Relaxed surfaces of Eu5Ru2O12 (C2/m)

Miller indices refer to the conventional cell with roughly a = 12.8 Å, b = 5.6 Å, c = 7.7 Å, beta = 107.9°. A slab's termination, or an adsorbate's site, needn't be the most stable one. Unless it was free, the lattice is the bulk crystal's, which may come from another functional.

A (11-2) slab (20 Eu, 48 O and 8 Ru atoms), relaxed in r2SCAN:
76
Lattice="6.9371 0 0 0.0173 11.9792 0 0 0 27.2788" pbc="T T F"
O 5.998 10.213 7.703
O 6.422 7.541 7.87
O 3.467 9.28 7.871
O 2.957 1.482 8.208
O 6.655 3.343 8.279
Ru 5.048 8.577 8.446
O 4.068 6.929 8.655
Eu 2.397 11.396 8.81
Eu 5.145 1.753 8.888
Eu 1.903 3.397 8.917
Eu 5.707 5.289 8.989
Eu 1.869 7.557 9.004
O 0.159 0.271 9.28
Ru 6.172 10.51 9.527
O 1.016 5.541 9.592
O 1.002 9.609 9.626
O 4.137 3.677 9.653
O 4.49 11.508 9.701
O 5.247 8.872 10.221
O 1.397 2.454 10.87
Ru 0.453 0.759 11.245
O 5.652 1.638 11.194
O 2.101 11.706 11.169
O 5.493 5.726 11.252
O 2.27 7.583 11.253
O 6.441 11.007 11.49
Eu 4.738 3.64 11.984
Eu 0.751 5.931 11.983
Eu 4.458 7.661 12.136
Eu 1.291 9.54 12.112
Eu 4.264 11.794 12.128
O 2.594 4.491 12.541
Ru 1.599 2.747 12.799
O 6.699 7.871 12.843
O 3.312 1.854 12.862
O 6.912 3.787 12.877
O 3.5 9.696 12.856
O 0.634 1.064 13.174
O 3.854 6.654 14.104
O 4.513 3.932 14.4
O 1.176 5.865 14.416
O 1.005 10.002 14.422
O 4.744 11.827 14.435
Ru 2.889 4.971 14.479
O 1.894 3.228 14.737
Eu 0.03 0.057 15.141
Eu 0.242 7.904 15.15
Eu 3.214 10.158 15.166
Eu 3.737 1.787 15.294
Eu 6.687 4.078 15.293
O 5.002 8.69 15.788
O 2.218 0.135 16.024
O 5.932 1.992 16.025
Ru 4.035 6.959 16.032
O 5.773 6.081 16.084
O 2.404 7.991 16.108
O 3.091 5.265 16.408
O 6.194 10.826 17.056
O 0.351 4.041 17.624
O 0.015 8.189 17.577
O 3.472 2.178 17.686
O 3.504 10.088 17.652
Ru 5.27 9.188 17.75
O 4.329 7.447 17.997
Eu 2.619 0.161 18.274
Eu 5.718 2.429 18.289
Eu 2.585 4.322 18.361
Eu 6.28 5.965 18.39
Eu 2.109 8.301 18.467
O 0.42 0.789 18.623
Ru 6.395 11.12 18.831
O 4.771 4.375 18.999
O 1.531 6.237 19.07
O 5.003 0.177 19.408
O 1.038 10.417 19.406
O 5.445 9.484 19.574

A (11-1) slab (30 Eu, 72 O and 12 Ru atoms), relaxed in r2SCAN:
114
Lattice="8.7172 0 0 3.846 13.3297 0 0 0 27.7232" pbc="T T F"
O 4.337 2.907 6.839
O 6.26 9.572 6.839
O 6.32 5.212 7.629
O 8.243 11.876 7.629
Eu 5.316 0.753 7.666
Eu 7.239 7.417 7.666
Ru 4.887 4.154 7.941
O 3.628 5.424 7.938
Ru 6.81 10.819 7.941
O 5.551 12.089 7.938
O 8.969 6.171 7.969
O 10.892 12.836 7.97
O 6.375 2.662 8.44
O 8.298 9.326 8.44
Eu 8.413 4.022 8.617
Eu 10.336 10.687 8.617
O 0.853 2.116 8.717
O 2.776 8.781 8.717
Eu 0.141 0.015 9.272
Eu 2.065 6.68 9.272
O 4.554 1.132 9.827
O 4.59 3.899 9.801
O 6.477 7.797 9.827
O 6.513 10.563 9.801
O 9.99 4.596 10.144
O 11.913 11.261 10.144
Eu 2.508 2.585 10.155
Eu 4.431 9.249 10.155
Ru 5.954 2.45 10.383
Ru 7.878 9.115 10.383
O 7.283 1.09 10.736
O 7.157 3.954 10.652
O 9.206 7.755 10.736
O 9.08 10.619 10.652
O 1.834 0.501 10.858
O 3.757 7.166 10.858
Eu 5.618 5.838 11.01
Eu 7.541 12.503 11.01
Eu 8.948 4.349 12.227
Eu 10.871 11.014 12.227
O 5.388 2.417 12.301
O 7.311 9.082 12.301
O 2.156 3.009 12.385
O 7.43 6.264 12.369
O 4.079 9.674 12.385
O 9.353 12.929 12.369
Ru 6.785 1.032 12.642
Ru 8.708 7.697 12.642
Eu 1.43 0.909 13.138
O 8.124 2.33 13.1
O 4.685 5.604 13.073
O 10.07 6.256 13.096
Eu 3.353 7.574 13.138
O 10.047 8.995 13.1
O 6.608 12.269 13.073
O 11.993 12.921 13.096
Eu 3.912 3.524 13.862
Eu 5.835 10.189 13.862
O 6.472 0.792 14.627
O 3.139 1.445 14.65
O 8.418 4.718 14.623
Eu 6.394 6.139 14.585
O 8.395 7.457 14.627
O 5.062 8.109 14.65
O 10.341 11.383 14.623
Eu 8.317 12.804 14.585
Ru 9.756 6.016 15.081
Ru 11.679 12.681 15.081
O 5.669 4.04 15.338
O 7.592 10.704 15.338
O 0.394 0.785 15.354
O 2.437 4.631 15.422
O 2.317 7.449 15.354
O 4.36 11.296 15.422
Eu 7.594 2.699 15.496
Eu 9.517 9.364 15.496
Eu 2.206 1.21 16.713
Eu 4.129 7.875 16.713
O 5.99 6.548 16.865
O 7.913 13.213 16.866
O 9.258 5.959 16.987
O 11.181 12.624 16.987
O 9.384 3.094 17.071
O 11.307 9.759 17.071
Ru 1.87 4.598 17.34
Ru 3.793 11.263 17.34
O 6.551 2.453 17.579
Eu 5.317 4.464 17.568
O 8.474 9.118 17.579
Eu 7.24 11.129 17.568
O 3.234 3.15 17.922
O 3.27 5.916 17.896
O 5.157 9.815 17.922
O 5.193 12.581 17.896
Eu 5.76 0.369 18.451
Eu 7.683 7.034 18.451
O 6.971 4.932 19.006
O 8.894 11.597 19.006
Eu 8.129 3.026 19.107
Eu 10.052 9.691 19.107
O 1.45 4.387 19.283
O 3.373 11.052 19.283
O 7.573 0.877 19.754
O 4.197 1.625 19.785
Ru 2.938 2.894 19.782
O 9.496 7.542 19.754
O 6.12 8.29 19.785
Ru 4.861 9.559 19.782
O 1.504 1.837 20.094
Eu 2.509 6.296 20.058
O 3.427 8.502 20.094
Eu 4.432 12.961 20.058
O 3.487 4.141 20.885
O 5.41 10.806 20.885

A (110) slab (20 Eu, 48 O and 8 Ru atoms, net moment 2.7 μB), relaxed in r2SCAN:
76
Lattice="7.4771 0 0 -3.7269 13.3578 0 0 0 26.0144" pbc="T T F"
O 4.084 9.378 7.831
O -0.478 9.495 7.802
O 3.763 4.715 7.917
Eu 1.803 9.531 7.932
O 0.041 5.893 8.079
O 1.845 11.662 8.32
O -1.977 11.753 8.252
O 3.771 1.558 8.804
Ru -1.941 9.899 8.772
Ru 3.754 3.31 8.984
Eu 5.754 6.011 9.257
Eu 0.026 12.515 9.281
Eu 1.682 5.956 9.359
Eu 3.61 12.607 9.435
O -1.92 8.181 9.838
O 1.832 8.213 9.775
O -0.071 1.385 10.1
O 2.46 3.799 10.293
O 4.998 3.834 10.324
O -0.622 10.546 10.344
O 4.272 10.578 10.378
O 3.698 6.159 10.718
O -0.044 6.068 10.839
O -1.775 12.937 10.811
O 1.684 12.887 10.885
Eu 0.002 8.452 11.311
Eu 3.624 8.496 11.324
Eu 1.631 1.799 11.448
Eu 5.689 1.74 11.489
Ru -1.886 11.212 11.705
Ru 3.708 4.534 11.766
O 3.683 2.712 12.435
O -1.914 9.421 12.45
O 1.782 9.518 12.425
O -0.067 2.849 12.571
O -3.28 11.869 12.948
Eu -0.061 5.141 13.007
O 2.296 5.135 12.979
O 5.059 5.148 13.035
Eu 1.814 11.82 13.007
O -0.569 11.771 13.067
O -0.055 7.434 13.443
O 5.573 0.764 13.589
O 1.792 0.861 13.565
O 3.671 7.57 13.58
Ru 3.646 5.749 14.248
Ru -1.963 12.428 14.31
Eu 1.666 8.543 14.526
Eu -1.753 8.483 14.567
Eu -0.124 1.83 14.704
Eu 3.731 1.786 14.691
O 1.944 10.753 15.129
O -0.079 4.214 15.175
O -2.074 10.703 15.204
O 3.657 4.123 15.296
O -0.644 13.062 15.636
O 2.357 6.448 15.69
O 4.895 6.483 15.721
O -3.227 13.094 15.67
O -0.051 8.898 15.914
O 1.798 2.102 16.176
O 5.523 2.07 16.239
Eu 0.018 11.034 16.58
Eu 5.673 4.327 16.655
Eu 3.602 11.125 16.734
Eu 1.601 4.272 16.758
Ru 3.601 6.972 17.03
Ru 1.819 0.384 17.243
O 3.583 8.725 17.211
O 1.783 11.978 17.694
O -1.873 11.887 17.763
O -0.163 4.39 17.936
Eu 5.552 0.751 18.083
O 3.592 5.567 18.097
O 0.356 0.788 18.212
O 3.271 0.904 18.183

A (132) slab (40 Eu, 96 O and 16 Ru atoms, net moment 0.8 μB), relaxed in r2SCAN:
152
Lattice="11.4922 0 0 -1.792 13.7176 0 0 0 29.2194" pbc="T T F"
O 1.149 7.292 7.84
O 1.718 10.005 7.847
O 0.553 13.466 7.881
Eu -0.553 5.6 8.308
Eu -1.305 12.623 8.276
Ru 0.371 8.918 8.385
O 7.825 11.651 8.371
O -0.894 10.382 8.728
O 10.336 0.409 8.82
O 9.03 4.689 8.795
O 4.651 2.061 8.927
O 0.034 3.608 9
O 10.242 7.715 9.037
Eu 3.567 10.707 9.042
O 7.801 0.679 9.348
Eu 9.623 2.545 9.435
Eu 8.511 9.274 9.436
Ru 7.116 12.977 9.394
O 5.625 4.598 9.504
O 4.146 8.714 9.605
Eu 3.281 0.162 9.734
O 2.966 4.73 9.814
Eu 2.654 7.092 9.813
O 7.18 7.606 9.837
O 5.496 11.732 9.827
Ru 4.285 3.483 9.886
O 0.918 8.725 10.204
Eu 7.597 5.451 10.414
O 0.521 6.037 10.351
O -0.514 12.931 10.379
O 2.255 11.794 10.497
O 2.697 2.225 10.691
Eu 0.965 3.791 11.009
Ru -0.573 7.512 10.954
O 8.193 3.21 11.143
O 7.766 12.803 11.099
O 7.303 10.082 11.201
Eu 0.163 10.835 11.169
O 9.942 9.144 11.333
O 10.872 2.152 11.386
Eu 5.614 8.296 11.367
Eu 6.649 1.594 11.537
O 9.485 6.331 11.524
Ru 6.242 11.613 11.638
O 4.847 3.264 11.677
O 4.469 0.584 11.848
O 3.464 7.261 11.942
Eu 0.014 0.047 12.157
O 6.243 6.232 12.222
O 5.279 13.165 12.243
O 4.815 10.429 12.339
Ru 3.387 2.043 12.536
Eu 3.12 12.109 12.697
O 0.233 7.442 12.752
O 2.46 3.695 12.938
O -0.229 4.64 12.876
Eu 4.213 5.322 12.894
O -1.189 11.595 12.877
O 1.523 10.419 13.016
Eu 9.506 2.932 13.098
O 1.947 0.904 13.161
Eu 8.719 9.889 13.223
Ru 10.279 6.233 13.317
O 6.946 11.44 13.523
O 7.415 1.954 13.65
O 6.555 8.753 13.621
Eu 2.155 8.251 13.782
O 10.146 0.814 13.872
O 8.83 5.025 14.038
O 9.226 7.727 13.952
O 4.237 1.978 14.332
Ru 5.498 10.228 14.26
Eu 7.101 6.61 14.383
O 1.923 12.915 14.525
Eu 6.294 13.558 14.463
O 2.809 6.108 14.558
O 5.511 4.928 14.734
O 4.536 11.853 14.675
O 4.029 9.07 14.847
Eu 0.18 11.185 14.776
Eu 1.198 4.45 14.863
Ru 2.76 0.821 14.956
O -0.544 6.023 15.215
O 10.552 3.322 15.3
O 9.606 10.228 15.369
Eu 6.099 2.774 15.479
O 1.716 2.299 15.598
O 0.854 9.085 15.598
O -0.469 13.327 15.697
Ru 9.494 4.814 15.935
Eu 11.028 1.151 16.017
O 6.3 10.155 16.056
O 6.733 0.611 16.205
O 5.821 7.385 16.22
Eu 10.265 8.119 16.161
O 8.505 6.403 16.375
O 7.652 13.163 16.356
O 8.041 3.605 16.475
Eu 4.113 5.715 16.452
Eu 3.335 12.655 16.501
Ru 4.85 8.986 16.664
O 3.43 0.61 16.88
O 1.184 11.597 16.999
O 2.043 4.811 17.055
Eu 8.221 10.98 17.078
O 4.792 3.655 17.25
O 3.788 10.49 17.296
O 3.361 7.809 17.423
Ru 0.213 13.142 17.589
O 10.27 4.704 17.737
O 8.855 8.88 17.846
Eu 1.646 9.457 17.771
O 9.792 1.892 17.902
Eu 2.619 2.727 17.872
O 0.935 0.956 18.024
Eu 8.076 0.202 18.059
O 0.07 7.858 18.131
O -1.318 11.956 18.115
Eu 7.232 7.239 18.204
Ru 8.821 3.527 18.282
O 5.518 8.807 18.512
O 4.176 12.975 18.708
O 5.092 6.194 18.791
O 6.939 11.826 18.832
O 7.723 5 18.877
Eu 0.658 5.585 18.851
O 7.312 2.318 19.009
Ru 3.803 7.521 19.294
O 1.042 3.421 19.402
Eu 5.573 3.967 19.371
Eu 4.909 10.859 19.427
O 0.921 13.034 19.419
O 4.077 2.347 19.634
Eu 11.206 1.75 19.8
Eu 10.07 8.498 19.799
O 3.219 9.137 19.803
Ru -0.711 11.792 19.837
O 2.639 6.352 19.912
O 0.385 10.381 19.938
Eu 4.659 0.342 20.167
O 9.478 3.314 20.206
O 8.153 7.417 20.231
O -0.811 6.357 20.439
O 9.341 10.64 20.382
O 9.094 0.65 20.493
Ru 7.841 2.126 20.833
Eu 8.779 5.435 20.919
Eu 7.683 12.116 20.945
O -1.436 13.11 20.859
O 5.827 11.242 21.304
O 6.498 1.042 21.379
O 7.065 3.759 21.368

A (111) slab (30 Eu, 72 O and 12 Ru atoms), relaxed in r2SCAN with the first 48 atoms held:
114
Lattice="11.4922 0 0 3.6155 11.4206 0 0 0 27.5916" pbc="T T F"
O 10.149 0.267 11.594
O 2.396 3.209 11.588
O 6.21 5.977 11.594
O 9.95 8.919 11.588
O 7.428 1.435 11.723
O 11.242 4.203 11.729
O 3.49 7.145 11.723
O 7.304 9.913 11.729
Eu 4.135 4.898 11.865
Eu 11.689 10.608 11.865
O 4.181 1.191 12.4
O 11.735 6.901 12.4
Ru 10.257 5.61 12.603
Ru 6.319 11.32 12.603
O 8.8 4.251 12.951
O 4.862 9.961 12.951
O 1.656 1.148 13.641
Eu 1.161 3.445 13.579
O 5.468 3.971 13.577
O 9.21 6.858 13.641
Eu 8.715 9.156 13.579
O 13.021 9.681 13.577
Eu 6.085 1.701 13.657
O 10.513 2.255 13.674
O 2.764 5.142 13.738
Eu 7.07 5.668 13.735
Eu 13.639 7.412 13.657
O 6.575 7.965 13.674
O 10.317 10.852 13.738
Eu 14.624 11.378 13.735
O 10.923 4.862 14.364
O 6.985 10.573 14.364
Ru 9.466 3.503 14.711
Ru 5.528 9.214 14.711
O 7.988 2.212 14.915
O 4.05 7.922 14.915
Eu 4.096 4.215 15.45
Eu 11.65 9.926 15.45
O 4.741 1.968 15.592
O 8.481 4.91 15.586
O 12.295 7.678 15.592
O 4.543 10.62 15.586
O 9.773 0.194 15.727
O 2.021 3.136 15.721
O 5.835 5.904 15.727
O 9.575 8.846 15.721
Eu 2.666 0.889 15.863
Eu 10.22 6.599 15.863
O 4.933 3.713 7.227
O 12.488 9.424 7.228
O 2.525 5.048 8.459
O 10.078 10.758 8.458
Ru 4.055 4.016 8.611
Ru 11.609 9.726 8.611
O 2.778 2.612 8.96
O 10.332 8.323 8.96
O 4.676 5.59 9.446
O 12.228 11.301 9.447
Eu 6.712 1.587 9.55
Eu 2.773 7.298 9.551
O 10.992 2.132 9.656
O 7.053 7.843 9.656
O 4.525 0.528 9.782
O 7.907 3.488 9.762
Eu 12.393 3.855 9.791
Eu 7.346 5.649 9.792
O 12.079 6.238 9.782
O 3.969 9.198 9.762
Eu 8.455 9.566 9.791
Eu 14.9 11.36 9.792
O 4.813 3.168 10.189
O 12.366 8.878 10.19
Ru 3.407 1.739 10.645
Ru 10.961 7.449 10.645
O 1.903 0.466 10.884
O 9.457 6.177 10.884
Eu 9.475 2.551 11.371
Eu 5.537 8.262 11.371
O 10.273 2.882 16.41
O 6.335 8.592 16.41
Ru 8.813 1.61 16.592
Ru 4.874 7.32 16.592
O 7.294 0.233 16.951
O 3.355 5.943 16.951
O 7.726 2.866 17.607
Eu 7.216 5.172 17.586
O 3.788 8.576 17.607
Eu 14.77 10.882 17.586
O 4.011 0.101 17.721
Eu 5.604 1.724 17.677
Eu 12.195 3.428 17.694
O 11.564 5.811 17.721
Eu 13.158 7.434 17.677
Eu 8.257 9.138 17.694
O 1.284 1.135 17.786
O 5.068 3.947 17.838
O 8.838 6.845 17.786
O 12.621 9.657 17.838
O 9.415 0.848 18.386
O 5.477 6.559 18.386
Ru 3.855 5.233 18.649
Ru 11.409 10.944 18.649
O 2.628 3.951 18.99
O 10.181 9.661 18.99
Eu 2.511 0.117 19.415
O 10.674 3.669 19.431
Eu 10.065 5.827 19.415
O 6.735 9.38 19.431
O 6.977 0.938 19.619
O 3.038 6.649 19.619
Eu 8.737 2.652 19.676
O 8.138 4.779 19.655
Eu 4.798 8.362 19.676
O 4.199 10.49 19.655

A (22-1) slab (40 Eu, 96 O and 16 Ru atoms), relaxed in r2SCAN:
152
Lattice="13.8735 0 0 -0.3625 14.6812 0 0 0 26.9743" pbc="T T F"
O 4.028 0.683 7.682
O 10.965 0.683 7.682
Eu 3.045 13.426 8.308
Eu 9.981 13.426 8.308
O 1.631 4.836 8.539
O 8.568 4.836 8.538
O 2.426 10.867 8.607
O 9.363 10.867 8.607
O 5.91 3.758 8.994
O 12.847 3.758 8.995
O 0.969 13.407 9.039
O 7.906 13.407 9.039
O 4.685 12.086 9.16
O 11.622 12.086 9.161
Eu 4.254 1.877 9.366
Eu 11.19 1.877 9.366
Ru 0.707 3.624 9.416
Ru 7.644 3.624 9.416
Eu -0.076 11.616 9.684
Eu 6.861 11.616 9.684
O 5.27 9.65 9.829
O 12.207 9.65 9.829
Ru 3.712 10.538 9.801
Ru 10.648 10.538 9.801
Eu 1.834 6.75 9.939
Eu 8.77 6.75 9.939
O 1.941 2.392 9.995
O 8.878 2.393 9.995
O 3.207 14.571 10.286
O 10.144 14.571 10.286
O 2.709 8.818 10.409
O 9.645 8.818 10.409
O 6.206 1.273 10.54
O 13.143 1.273 10.54
O 6.691 6.993 10.458
O 13.628 6.993 10.458
Eu 1.318 0.055 10.884
Eu 8.255 0.055 10.884
Eu 5.304 5.326 11.036
Eu 12.24 5.326 11.036
O 0.194 3.857 11.304
O 7.131 3.857 11.304
O 3.364 11.368 11.407
O 10.3 11.368 11.407
O 6.415 13.01 11.44
O 13.352 13.01 11.44
O 4.437 3.104 11.456
O 11.374 3.104 11.456
O 3.048 5.699 11.488
O 9.984 5.7 11.488
O 0.735 10.433 11.555
O 7.672 10.433 11.555
Eu 6.218 8.532 12.05
Eu 13.154 8.532 12.05
Ru 6.084 2.266 12.118
Ru 13.021 2.266 12.118
Ru 2.459 9.734 12.126
Ru 9.396 9.734 12.126
Eu 4.216 13.55 12.079
Eu 11.152 13.55 12.079
Eu 2.313 3.609 12.406
Eu 9.249 3.609 12.406
O 0.896 1.656 12.679
O 7.833 1.656 12.679
O 4.1 9.044 12.828
O 11.037 9.044 12.828
O 1.929 13.824 12.839
O 8.866 13.824 12.839
O 5.51 6.435 12.996
O 12.447 6.435 12.996
O 1.489 8.249 13.015
O 8.426 8.249 13.015
O 5.136 0.908 13.129
O 12.073 0.908 13.128
Eu 0.408 12.09 13.32
Eu 7.345 12.09 13.32
Eu 3.288 6.788 13.655
Eu 10.225 6.788 13.655
O 5.859 3.289 13.846
O 12.796 3.289 13.846
O 2.207 10.629 13.96
O 9.144 10.629 13.96
O 5.123 12.443 13.979
O 12.06 12.443 13.979
O 1.767 5.054 14.136
O 8.704 5.054 14.135
O 6.533 9.834 14.146
O 13.47 9.834 14.146
O 3.163 2.541 14.295
O 10.1 2.541 14.295
Eu 1.746 0.588 14.569
Eu 8.683 0.588 14.569
Ru 1.237 9.144 14.848
Ru 8.174 9.144 14.848
Ru 4.911 1.931 14.856
Ru 11.848 1.931 14.856
Eu 6.417 5.328 14.895
Eu 13.354 5.328 14.895
Eu 4.415 10.346 14.924
Eu 11.352 10.346 14.924
O 2.961 8.445 15.419
O 9.898 8.445 15.419
O 6.558 1.093 15.518
O 13.495 1.093 15.518
O 4.218 5.868 15.535
O 11.155 5.868 15.535
O 0.649 13.178 15.486
O 7.585 13.179 15.486
O 0.333 7.51 15.567
O 7.269 7.51 15.567
O 3.865 0.34 15.67
O 10.801 0.34 15.67
Eu 5.329 13.552 15.939
Eu 12.266 13.552 15.939
Eu 2.741 4.142 16.091
Eu 9.678 4.142 16.091
O 4.789 2.924 16.434
O 11.726 2.924 16.434
O 3.942 11.885 16.516
O 10.878 11.885 16.516
O 0.988 10.06 16.565
O 7.924 10.06 16.565
O 0.489 4.307 16.688
O 7.426 4.307 16.688
O 2.117 1.804 16.979
O 9.054 1.804 16.979
Eu 1.863 12.127 17.036
Eu 8.799 12.128 17.036
O 5.363 9.228 17.145
O 12.3 9.228 17.145
Ru -0.015 8.34 17.173
Ru 6.921 8.34 17.173
Eu 3.772 7.262 17.29
Eu 10.709 7.262 17.29
Ru 3.352 0.573 17.558
Ru 10.288 0.573 17.558
Eu 6.742 2.32 17.608
Eu 13.679 2.319 17.608
O 5.948 6.792 17.814
O 12.885 6.792 17.814
O 2.727 5.471 17.935
O 9.664 5.471 17.935
O 5.086 0.439 17.98
O 12.022 0.439 17.98
O 1.27 8.011 18.368
O 8.207 8.011 18.368
O 2.065 14.042 18.436
O 9.002 14.042 18.436
Eu 0.652 5.452 18.667
Eu 7.588 5.452 18.667
O 0.031 3.514 19.293
O 6.967 3.514 19.293
